Relaxed point defects in SrPtIn4 (Cmcm)

Each is one defect in a periodic cell, named by the atoms that it adds and removes. Nearby atoms may have rearranged, and its site needn't be the most stable one. Unless it was free, the lattice is the bulk crystal's, which may come from another functional.

One interstitial H atom (HIn16Pt4Sr4), relaxed in r2SCAN with the lattice free:
25
Lattice="2.2827 -8.5481 0 0.0022 -17.0957 -7.631 -0.0044 34.1913 0.0001" pbc="T T T"
In 2.255 0.007 -7.63
In 2.276 -20.249 -7.255
In 2.245 -3.145 -7.25
Pt 2.257 -12.377 -5.724
In 2.25 -9.69 -5.724
Sr 2.234 -6.399 -5.724
H 2.259 3.059 -5.724
Pt 2.262 4.715 -5.724
In 2.266 7.413 -5.724
Sr -0.001 19.239 -5.724
In 2.245 -3.145 -4.199
In 2.271 13.943 -4.194
In 2.255 0.007 -3.819
In 2.259 17.101 -3.788
In 2.26 -13.928 -3.472
In 2.258 3.154 -3.337
Sr 2.26 -10.698 -1.899
In 2.259 -7.394 -1.909
Pt 2.259 -4.694 -1.913
Sr 2.258 6.398 -1.919
In 2.257 9.702 -1.909
Pt 2.256 12.401 -1.905
In 2.256 20.25 -0.48
In 2.257 3.167 -0.346
In 2.261 0.005 -0.03
